Relaxed structures: Pbam Bi2Al4O9(100) on I-42d ZnSnAs2(110)

2 cells of Bi2Al4O9(100) on 2 of ZnSnAs2(110), with [010] along [1-10]; the film is strained by +3.1% and +2.1% in the plane and −1.9% along its normal. The learned potential PET-MAD placed the film on the substrate, for up to three pairs of terminations. DFT then relaxed up to 6 Å on each side of the interface, with the rest of the substrate held and the rest of the film rigid, and the same atoms of each slab alone.

The interface (40 Al, 44 As, 20 Bi, 90 O, 22 Sn and 22 Zn atoms), relaxed in r2SCAN+rVV10:
238
Lattice="4.7749 6.7572 0 -9.5624 6.7572 0 0 0 56" pbc="T T F"
As -6.959 7.546 6.926
As 0.21 7.546 6.926
As -2.312 4.075 6.981
As -4.705 10.832 6.981
Sn -9.188 6.585 7.609
Sn -2.019 6.585 7.609
Zn -6.889 9.847 7.645
Zn 0.28 9.847 7.645
Zn -6.056 6.801 9.108
Zn 1.112 6.801 9.108
Sn -1.184 3.35 9.233
As -5.923 4.325 9.161
As 1.245 4.325 9.161
Sn -3.578 10.108 9.233
As -3.691 7.495 9.367
As 3.478 7.495 9.367
As -7.218 7.519 11.196
As -0.05 7.519 11.196
Sn -4.774 3.385 11.317
Zn -2.385 6.745 11.336
Sn -7.168 10.142 11.317
Zn -4.779 13.503 11.336
As -2.319 4.293 11.424
As -4.713 11.051 11.424
As -1.139 0.924 13.284
As -3.533 7.681 13.284
Zn -1.197 3.379 13.381
Sn -5.978 6.757 13.381
Sn 1.191 6.757 13.381
Zn -3.591 10.136 13.381
As 1.136 4.144 13.478
As -1.258 10.901 13.478
Sn 0 0 15.45
Zn -4.781 3.379 15.45
Zn 2.388 3.379 15.45
As -2.448 4.144 15.352
Sn -2.394 6.757 15.45
As -4.842 10.901 15.352
As -7.117 7.681 15.547
As 0.051 7.681 15.547
As -5.92 4.303 17.421
As 1.248 4.303 17.421
Sn -1.197 3.379 17.518
Zn -5.978 6.757 17.518
Zn 1.191 6.757 17.518
Sn -3.591 10.136 17.518
As -3.645 7.522 17.615
As 3.523 7.522 17.615
As -7.229 7.522 19.489
As -0.061 7.522 19.489
Zn 0 0 19.587
Sn -4.781 3.379 19.587
Sn 2.388 3.379 19.587
Zn -2.394 6.757 19.587
As -2.336 4.303 19.684
As -4.73 11.06 19.684
As -1.139 0.924 21.558
As -3.533 7.681 21.558
Zn -1.197 3.379 21.655
Sn -5.978 6.757 21.655
Sn 1.191 6.757 21.655
Zn -3.591 10.136 21.655
As 1.136 4.144 21.752
As -1.258 10.901 21.752
As -4.889 10.933 23.543
As -2.441 4.092 23.657
Sn -2.35 6.7 23.67
Zn -7.202 10.088 23.727
Zn -4.812 3.479 23.825
Sn 4.71 6.794 23.788
As -7.148 7.642 23.849
As 0.057 7.738 23.764
Sn -3.387 10.181 25.523
Zn 1.318 6.872 25.644
As 1.103 4.319 25.662
As -3.725 7.54 25.723
Sn -1.35 3.286 25.929
Zn -6.078 6.689 25.85
As -5.748 4.261 26
As 3.659 7.437 26.121
Zn -2.274 6.428 27.295
Sn -6.984 9.827 27.392
As -0.117 7.535 27.527
As -4.689 11.098 27.582
As -6.512 7.487 28.213
As -2.185 4.248 28.286
Sn 0.155 9.904 28.55
Zn -8.482 6.282 28.827
Bi 1.655 5.969 29.007
Bi -3.267 9.037 29.01
O -1.615 10.358 29.693
O 2.757 7.336 30.226
O 0.51 9.112 30.451
O -4.295 12.533 30.539
O 2.693 4.715 30.736
O 0.365 6.292 30.68
O -2.147 8.034 30.741
O -4.382 9.796 30.659
Al -1.237 6.657 31.267
Al -6.025 10.063 31.265
Al 3.702 6.229 31.398
Al -1.017 9.485 31.384
Al 1.4 7.869 31.454
O -2.191 5.328 31.72
O -6.928 8.693 31.712
Al -3.577 11.294 31.651
O -4.831 4.03 32.423
O -2.514 9.985 32.429
O -0.067 0.654 32.495
O -2.537 2.404 32.507
O -7.328 5.799 32.518
O -0.381 7.846 32.503
Al -3.037 4.119 32.639
O 2.233 6.544 32.6
Al -7.834 7.526 32.647
O -5.169 11.158 32.58
Bi 0.971 4.707 32.77
Bi -3.828 8.061 32.784
Bi -1.433 1.333 34.019
Bi -6.165 4.689 33.963
O -0.18 3.103 34.201
O -4.946 6.482 34.178
Al -0.65 7.477 34.245
O -2.695 4.633 34.294
O -7.456 8.022 34.294
Al -5.465 10.827 34.314
O 2.316 4.077 34.388
O -0.089 5.782 34.376
O -2.451 7.471 34.35
O -4.843 9.148 34.409
Al 1.378 2.648 35.315
Al -1.122 4.419 35.312
Al -3.404 6.026 35.315
Al -5.903 7.798 35.312
O 0.123 8.602 35.313
O -4.658 11.981 35.313
O 0.344 1.289 36.256
O -2.064 2.998 36.26
O -4.437 4.668 36.256
O -6.845 6.377 36.26
Al -3.87 2.955 36.412
O 0.446 3.975 36.413
O -1.852 5.8 36.355
Al -8.652 6.334 36.412
O -4.335 7.354 36.413
O -6.634 9.178 36.355
Bi 1.691 5.759 36.574
Bi -3.09 9.138 36.574
Bi -0.697 2.379 37.828
Bi -5.478 5.758 37.828
Al -1.483 6.333 37.99
O 2.833 7.353 37.988
O 0.537 9.181 38.048
Al -6.264 9.712 37.99
O -1.949 10.731 37.988
O -4.244 12.559 38.048
O 2.732 4.668 38.144
O 0.323 6.377 38.143
O -2.05 8.046 38.144
O -4.458 9.755 38.143
O -2.266 5.224 39.088
Al 3.765 6.026 39.087
Al 1.266 7.798 39.09
O -7.047 8.602 39.088
Al -1.016 9.405 39.087
Al -3.515 11.177 39.09
O -0.069 0.691 40.035
O -2.479 2.399 40.034
O -4.851 4.07 40.035
O -7.26 5.778 40.034
O -0.289 8.022 40.127
O -5.07 11.401 40.127
Al -3.045 4.112 40.188
O 2.197 6.47 40.189
Al -7.826 7.491 40.188
O -2.585 9.848 40.189
Bi 0.95 4.689 40.347
Bi -3.831 8.068 40.347
Bi -1.436 1.31 41.605
Bi -6.217 4.689 41.605
O -0.191 3.092 41.764
O -2.676 4.644 41.823
O -4.972 6.471 41.764
Al -0.658 7.491 41.763
O -7.457 8.023 41.823
Al -5.439 10.87 41.763
O 2.318 4.071 41.917
O -0.093 5.778 41.917
O -2.463 7.449 41.917
O -4.874 9.157 41.917
Al 1.378 2.648 42.864
Al -1.122 4.419 42.861
Al -3.404 6.026 42.864
Al -5.903 7.798 42.861
O 0.123 8.602 42.863
O -4.658 11.981 42.863
O 0.327 1.278 43.783
O -2.067 2.97 43.785
O -4.455 4.657 43.783
O -6.848 6.348 43.785
Al -3.859 2.966 43.933
O -1.861 5.791 43.888
Al -8.641 6.344 43.933
O -6.642 9.17 43.888
O 0.425 3.952 43.97
O -4.356 7.33 43.97
Bi 1.678 5.727 44.158
Bi -3.103 9.105 44.158
Bi -0.715 2.344 45.355
Bi -5.496 5.722 45.355
Al -1.524 6.265 45.554
Al -6.305 9.644 45.554
O 2.746 4.613 45.656
O 0.274 6.36 45.659
O 2.772 7.276 45.654
O -2.036 7.992 45.656
O 0.696 9.418 45.689
O -4.507 9.739 45.659
O -2.009 10.654 45.654
O -4.086 12.796 45.689
O -2.379 5.057 46.475
O -7.16 8.436 46.475
Al 3.584 5.838 46.752
Al 1.152 7.554 46.759
Al -1.197 9.216 46.752
Al -3.629 10.932 46.759
Al -3.317 3.73 46.989
Al -8.098 7.108 46.989
O -0.063 0.79 47.72
O -2.4 2.429 47.718
O -4.844 4.168 47.72
O -7.181 5.808 47.718
O -0.232 8.094 47.686
O -5.013 11.473 47.686
O 2.203 6.459 47.915
O -2.578 9.838 47.915
Bi 3.188 7.858 49.058
Bi -1.594 11.237 49.058

The strained slab of Pbam Bi2Al4O9(100) alone (40 Al, 20 Bi and 90 O atoms), relaxed in r2SCAN+rVV10:
150
Lattice="4.7749 6.7572 0 -9.5624 6.7572 0 0 0 33.6" pbc="T T F"
Bi 1.739 5.948 6.828
Bi -3.043 9.325 6.828
O 0.059 6.071 7.934
O -4.718 9.452 7.94
O 2.647 7.423 7.96
O -2.133 10.803 7.956
O 0.38 9.132 8.218
O -4.402 12.51 8.217
O 2.641 4.757 8.275
O -2.139 8.136 8.276
Al -1.258 6.718 8.867
Al -6.039 10.098 8.868
Al 3.757 6.364 9.059
Al -1.024 9.746 9.056
Al 1.361 8.078 9.21
Al -3.42 11.457 9.208
O -2.329 5.512 9.435
O -7.109 8.891 9.435
O -0.084 0.723 10.218
O -4.866 4.103 10.217
O -7.31 5.892 10.249
O 2.236 6.575 10.242
O -0.327 7.614 10.183
O -2.546 9.955 10.24
O -5.111 10.998 10.184
O -2.53 2.513 10.251
Al -3.072 4.233 10.347
Al -7.853 7.612 10.347
Bi 0.962 4.739 10.541
Bi -3.819 8.117 10.54
Bi -1.455 1.363 11.738
Bi -6.237 4.743 11.737
O -0.172 3.112 11.913
O -4.953 6.491 11.913
O -2.675 4.659 12.008
Al -0.649 7.448 11.953
O -7.456 8.036 12.009
Al -5.431 10.828 11.953
O 2.335 4.095 12.076
O -2.446 7.474 12.075
O -0.059 5.767 12.163
O -4.841 9.146 12.161
Al 1.372 2.642 13.03
Al -1.128 4.414 13.027
Al -3.409 6.021 13.03
Al -5.909 7.792 13.027
O 0.117 8.597 13.028
O -4.664 11.975 13.028
O 0.338 1.284 13.971
O -2.07 2.993 13.975
O -4.443 4.662 13.971
O -6.851 6.371 13.975
Al -3.876 2.95 14.127
O 0.441 3.97 14.127
O -1.858 5.794 14.07
Al -8.657 6.329 14.127
O -4.34 7.348 14.127
O -6.639 9.173 14.07
Bi 1.685 5.754 14.289
Bi -3.096 9.133 14.289
Bi -0.703 2.374 15.543
Bi -5.484 5.753 15.543
Al -1.489 6.328 15.705
O 2.827 7.347 15.703
Al -6.27 9.707 15.705
O -1.954 10.726 15.703
O 0.531 9.175 15.763
O -4.25 12.554 15.763
O 2.726 4.662 15.858
O 0.318 6.371 15.858
O -2.055 8.041 15.858
O -4.464 9.75 15.858
O -2.272 5.218 16.803
Al 3.759 6.021 16.802
Al 1.26 7.793 16.805
O -7.053 8.597 16.803
Al -1.022 9.399 16.802
Al -3.521 11.172 16.805
O -0.075 0.686 17.75
O -2.485 2.394 17.749
O -4.856 4.064 17.75
O -7.266 5.773 17.749
O -0.294 8.017 17.842
O -5.076 11.395 17.842
Al -3.051 4.107 17.903
O 2.191 6.464 17.904
Al -7.832 7.485 17.903
O -2.59 9.843 17.904
Bi 0.944 4.684 18.062
Bi -3.837 8.062 18.062
Bi -1.442 1.305 19.32
Bi -6.223 4.684 19.32
O -0.197 3.086 19.479
O -2.682 4.638 19.538
O -4.978 6.465 19.479
Al -0.664 7.486 19.477
O -7.463 8.017 19.538
Al -5.445 10.864 19.477
O 2.312 4.065 19.632
O -0.098 5.773 19.632
O -2.469 7.444 19.632
O -4.88 9.151 19.632
Al 1.372 2.642 20.579
Al -1.128 4.414 20.576
Al -3.409 6.021 20.579
Al -5.909 7.792 20.576
O 0.117 8.597 20.578
O -4.664 11.975 20.578
O 0.321 1.273 21.498
O -2.073 2.964 21.5
O -4.46 4.651 21.498
O -6.854 6.343 21.5
Al -3.865 2.96 21.648
O -1.867 5.786 21.602
Al -8.646 6.339 21.648
O -6.648 9.164 21.602
O 0.42 3.946 21.685
O -4.362 7.325 21.685
Bi 1.672 5.721 21.873
Bi -3.109 9.1 21.873
Bi -0.72 2.338 23.07
Bi -5.502 5.717 23.07
Al -1.53 6.26 23.268
Al -6.311 9.638 23.268
O 2.74 4.608 23.371
O 0.268 6.355 23.374
O 2.766 7.27 23.369
O -2.041 7.986 23.371
O 0.69 9.412 23.404
O -4.513 9.733 23.374
O -2.015 10.649 23.369
O -4.091 12.791 23.404
O -2.384 5.052 24.19
O -7.166 8.43 24.19
Al 3.578 5.832 24.467
Al 1.146 7.548 24.474
Al -1.203 9.211 24.467
Al -3.635 10.927 24.474
Al -3.322 3.724 24.704
Al -8.104 7.103 24.704
O -0.069 0.784 25.435
O -2.406 2.424 25.433
O -4.85 4.163 25.435
O -7.187 5.802 25.433
O -0.237 8.089 25.401
O -5.019 11.467 25.401
O 2.197 6.454 25.63
O -2.584 9.832 25.63
Bi 3.182 7.853 26.773
Bi -1.599 11.231 26.773
